Relaxed structures: Fm-3m RbF(100) on P-4m2 AlGaAs2(112) [zincblende (110)]

6 cells of RbF(100) on 2 of AlGaAs2(112), with [011] along [11-1]; the film is strained by +1.3% and −4.7% in the plane and +0.9% along its normal. The learned potential PET-MAD placed the film on the substrate, for up to three pairs of terminations. DFT then relaxed up to 6 Å on each side of the interface, with the rest of the substrate held and the rest of the film rigid, and the same atoms of each slab alone.

The interface (22 Al, 44 As, 42 F, 22 Ga and 42 Rb atoms), relaxed in r2SCAN+rVV10:
172
Lattice="0 8.0066 0 -11.3021 0 0 0 0 56" pbc="T T F"
As -7.258 1.961 7.608
As -1.607 1.961 7.608
As -7.23 5.956 7.617
As -1.579 5.956 7.617
Ga -6.07 3.949 8.293
Ga -0.419 3.949 8.293
Al -6.07 7.971 8.282
Al -0.419 7.971 8.282
Al -8.463 5.964 9.741
Al -2.811 5.964 9.741
Ga -8.463 1.949 9.766
Ga -2.812 1.949 9.766
As -9.878 3.96 9.866
As -4.227 3.96 9.866
As -9.885 7.957 9.852
As -4.234 7.957 9.852
As -7.082 1.963 11.834
As -1.431 1.963 11.834
As -7.097 5.951 11.814
As -1.446 5.951 11.814
Al -5.661 3.962 11.862
Al -0.01 3.962 11.862
Ga -5.672 7.954 11.86
Ga -0.021 7.954 11.86
Al -8.477 1.95 13.842
Al -2.825 1.95 13.842
As -9.889 3.95 13.84
As -4.238 3.95 13.84
Ga -8.477 5.953 13.842
Ga -2.825 5.953 13.842
As -9.889 7.957 13.845
As -4.238 7.957 13.845
As -7.064 1.955 15.842
As -1.413 1.955 15.842
Ga -5.651 3.959 15.844
Ga 0 3.959 15.844
As -7.064 5.963 15.846
As -1.413 5.963 15.846
Al -5.651 7.962 15.844
Al 0 7.962 15.844
Ga -8.477 1.965 17.846
Ga -2.825 1.965 17.846
As -9.889 3.969 17.848
As -4.238 3.969 17.848
Al -8.477 5.968 17.846
Al -2.825 5.968 17.846
As -9.889 7.968 17.843
As -4.238 7.968 17.843
As -7.064 1.974 19.849
As -1.413 1.974 19.849
Al -5.651 3.974 19.847
Al 0 3.974 19.847
As -7.064 5.973 19.845
As -1.413 5.973 19.845
Ga -5.651 7.977 19.847
Ga 0 7.977 19.847
Al -8.477 1.98 21.849
Al -2.825 1.98 21.849
As -9.889 3.979 21.847
As -4.238 3.979 21.847
Ga -8.477 5.983 21.849
Ga -2.825 5.983 21.849
As -9.889 7.987 21.851
As -4.238 7.987 21.851
Ga -5.657 3.979 23.844
Ga -0.017 3.978 23.831
Al -5.649 7.975 23.845
Al -0.01 7.975 23.834
As -7.074 1.969 23.864
As -1.433 1.97 23.87
As -7.083 5.981 23.873
As -1.442 5.981 23.879
As -9.883 3.973 25.84
As -9.88 7.973 25.836
Ga -8.462 1.972 25.911
Ga -2.802 1.973 25.938
As -4.225 3.974 25.867
Al -8.458 5.97 25.931
As -4.221 7.972 25.859
Al -2.795 5.97 25.959
Al -0.402 3.963 27.426
Ga -6.051 7.984 27.447
Ga -0.401 7.983 27.426
Al -6.042 3.963 27.467
As -7.268 1.966 28.062
As -1.591 1.966 28.101
As -7.241 5.975 28.058
As -1.565 5.975 28.097
F -5.29 3.96 31.315
Rb -10.922 1.956 31.434
Rb -3.389 1.957 31.37
Rb -10.923 5.967 31.429
Rb -3.387 5.966 31.366
F -5.287 7.966 31.393
Rb -7.184 1.957 31.522
F -9.065 3.962 31.526
F -1.496 3.961 31.468
Rb -7.183 5.966 31.52
F -9.063 7.965 31.542
F -1.497 7.966 31.48
F -10.939 1.954 34.241
F -3.411 1.958 34.208
Rb -5.274 3.956 34.213
Rb -1.52 3.956 34.233
F -10.94 5.958 34.24
F -3.412 5.954 34.206
Rb -5.274 7.96 34.227
Rb -1.523 7.959 34.236
F -7.157 1.958 34.278
Rb -9.063 3.957 34.272
F -7.156 5.954 34.278
Rb -9.06 7.958 34.278
Rb -10.938 1.95 37.055
Rb -7.171 1.95 37.055
Rb -3.403 1.95 37.055
F -9.054 3.952 37.055
F -5.287 3.952 37.055
F -1.52 3.952 37.055
Rb -10.938 5.953 37.055
Rb -7.171 5.953 37.055
Rb -3.403 5.953 37.055
F -9.054 7.955 37.055
F -5.287 7.955 37.055
F -1.52 7.955 37.055
F -10.938 1.95 39.874
F -7.171 1.95 39.874
F -3.403 1.95 39.874
Rb -9.054 3.952 39.874
Rb -5.287 3.952 39.874
Rb -1.52 3.952 39.874
F -10.938 5.953 39.874
F -7.171 5.953 39.874
F -3.403 5.953 39.874
Rb -9.054 7.955 39.874
Rb -5.287 7.955 39.874
Rb -1.52 7.955 39.874
Rb -10.938 1.95 42.693
Rb -7.171 1.95 42.693
Rb -3.403 1.95 42.693
F -9.054 3.952 42.693
F -5.287 3.952 42.693
F -1.52 3.952 42.693
Rb -10.938 5.953 42.693
Rb -7.171 5.953 42.693
Rb -3.403 5.953 42.693
F -9.054 7.955 42.693
F -5.287 7.955 42.693
F -1.52 7.955 42.693
F -10.933 1.956 45.541
F -7.166 1.956 45.541
F -3.398 1.956 45.541
Rb -9.046 3.959 45.507
Rb -5.278 3.959 45.507
Rb -1.511 3.959 45.507
F -10.933 5.959 45.541
F -7.166 5.959 45.541
F -3.398 5.959 45.541
Rb -9.046 7.962 45.507
Rb -5.278 7.962 45.507
Rb -1.511 7.962 45.507
Rb -10.938 1.95 48.337
Rb -7.171 1.95 48.337
Rb -3.403 1.95 48.337
F -9.055 3.951 48.276
F -5.288 3.951 48.276
F -1.52 3.951 48.276
Rb -10.938 5.954 48.337
Rb -7.171 5.954 48.337
Rb -3.403 5.954 48.337
F -9.055 7.954 48.276
F -5.288 7.954 48.276
F -1.52 7.954 48.276

The strained slab of Fm-3m RbF(100) alone (42 F and 42 Rb atoms), relaxed in r2SCAN+rVV10:
84
Lattice="0 8.0066 0 -11.3021 0 0 0 0 30.24" pbc="T T F"
Rb -10.944 1.937 6.656
Rb -7.176 1.937 6.656
Rb -3.409 1.937 6.656
F -9.06 3.938 6.717
F -5.293 3.938 6.717
F -1.526 3.938 6.717
Rb -10.944 5.94 6.656
Rb -7.176 5.94 6.656
Rb -3.409 5.94 6.656
F -9.06 7.941 6.717
F -5.293 7.941 6.717
F -1.526 7.941 6.717
F -10.944 1.938 9.458
F -7.177 1.938 9.458
F -3.409 1.938 9.458
Rb -9.06 3.938 9.489
Rb -5.293 3.938 9.489
Rb -1.525 3.938 9.489
F -10.944 5.941 9.458
F -7.177 5.941 9.458
F -3.409 5.941 9.458
Rb -9.06 7.942 9.489
Rb -5.293 7.942 9.489
Rb -1.525 7.942 9.489
Rb -10.943 1.936 12.302
Rb -7.176 1.936 12.302
Rb -3.409 1.936 12.302
F -9.06 3.938 12.302
F -5.292 3.938 12.302
F -1.525 3.938 12.302
Rb -10.943 5.939 12.302
Rb -7.176 5.939 12.302
Rb -3.409 5.939 12.302
F -9.06 7.941 12.302
F -5.292 7.941 12.302
F -1.525 7.941 12.302
F -10.943 1.936 15.121
F -7.176 1.936 15.121
F -3.409 1.936 15.121
Rb -9.06 3.938 15.121
Rb -5.292 3.938 15.121
Rb -1.525 3.938 15.121
F -10.943 5.939 15.121
F -7.176 5.939 15.121
F -3.409 5.939 15.121
Rb -9.06 7.941 15.121
Rb -5.292 7.941 15.121
Rb -1.525 7.941 15.121
Rb -10.943 1.936 17.94
Rb -7.176 1.936 17.94
Rb -3.409 1.936 17.94
F -9.06 3.938 17.94
F -5.292 3.938 17.94
F -1.525 3.938 17.94
Rb -10.943 5.939 17.94
Rb -7.176 5.939 17.94
Rb -3.409 5.939 17.94
F -9.06 7.941 17.94
F -5.292 7.941 17.94
F -1.525 7.941 17.94
F -10.938 1.942 20.788
F -7.171 1.942 20.788
F -3.404 1.942 20.788
Rb -9.051 3.945 20.754
Rb -5.284 3.945 20.754
Rb -1.516 3.945 20.754
F -10.938 5.945 20.788
F -7.171 5.945 20.788
F -3.404 5.945 20.788
Rb -9.051 7.948 20.754
Rb -5.284 7.948 20.754
Rb -1.516 7.948 20.754
F -9.06 3.937 23.523
F -5.293 3.937 23.523
F -1.525 3.937 23.523
F -9.06 7.94 23.523
F -5.293 7.94 23.523
F -1.525 7.94 23.523
Rb -10.943 1.936 23.584
Rb -7.176 1.936 23.584
Rb -3.409 1.936 23.584
Rb -10.943 5.939 23.584
Rb -7.176 5.939 23.584
Rb -3.409 5.939 23.584
